Relaxed surfaces of Sr8Ru15As16 (P-4m2)

Miller indices refer to the conventional cell with roughly a = 8.3 Å, c = 11.5 Å. A slab's termination, or an adsorbate's site, needn't be the most stable one. Unless it was free, the lattice is the bulk crystal's, which may come from another functional.

A (001) slab (16 As, 15 Ru and 8 Sr atoms), relaxed in r2SCAN with the first 12 atoms held:
39
Lattice="8.355 0 0 0 8.355 0 0 0 26.6823" pbc="T T F"
As 0 1.979 11.59
As 0 6.376 11.59
As 4.178 2.088 11.725
As 4.178 6.267 11.725
Sr 2.06 0 13.288
Sr 6.295 0 13.288
Sr 2.067 4.178 13.306
Sr 6.288 4.178 13.306
As 0 2.089 14.912
As 4.178 2.086 14.928
As 0 6.267 14.912
As 4.178 6.269 14.928
Sr 4.178 2.097 8.098
Sr 0 6.398 8.188
As 2.079 4.208 9.198
As 6.276 4.208 9.198
As 2.067 0.051 9.313
As 6.288 0.051 9.313
Ru 2.095 2.153 10.504
Ru 6.26 2.153 10.504
Ru 4.178 4.215 10.478
Ru 2.127 6.287 10.474
Ru 6.228 6.287 10.474
Ru 4.178 8.335 10.467
Ru 0 4.159 10.594
Ru 4.178 0.018 16.137
Ru 2.106 2.088 16.13
Ru 6.249 2.088 16.13
Ru 0 4.196 16.131
Ru 4.178 4.16 16.132
Ru 2.07 6.267 16.131
Ru 6.285 6.267 16.131
Ru 0 8.337 16.122
As 2.085 0 17.415
As 6.27 0 17.415
As 2.088 4.178 17.416
As 6.267 4.178 17.416
Sr 0 2.097 18.532
Sr 4.178 6.266 18.53

A (001) slab (16 As, 15 Ru and 8 Sr atoms), relaxed in r2SCAN with the first 18 atoms held:
39
Lattice="8.355 0 0 0 8.355 0 0 0 25.1015" pbc="T T F"
As 4.178 2.088 10.144
As 4.178 6.267 10.144
Sr 2.06 0 11.708
Sr 6.295 0 11.708
Sr 2.067 4.178 11.725
Sr 6.288 4.178 11.725
As 0 2.089 13.331
As 4.178 2.086 13.347
As 0 6.267 13.331
As 4.178 6.269 13.347
Ru 0 0 14.555
Ru 4.178 0 14.557
Ru 2.087 2.087 14.555
Ru 6.268 2.087 14.555
Ru 0 4.178 14.552
Ru 4.178 4.178 14.555
Ru 2.087 6.268 14.555
Ru 6.268 6.268 14.555
As 2.072 4.178 7.714
As 6.283 4.178 7.714
As 2.101 0 7.778
As 6.254 0 7.778
Ru 4.178 0 8.936
Ru 2.094 2.083 8.924
Ru 6.261 2.083 8.924
Ru 4.178 4.178 8.927
Ru 2.094 6.272 8.924
Ru 6.261 6.272 8.924
Ru 0 4.178 9.027
As 0 1.997 10.049
As 0 6.358 10.049
As 2.087 4.178 15.845
As 6.268 4.178 15.845
As 2.089 0 15.85
As 6.266 0 15.85
Sr 0 2.094 17.042
Sr 4.178 2.093 17.043
Sr 0 6.261 17.042
Sr 4.178 6.262 17.043
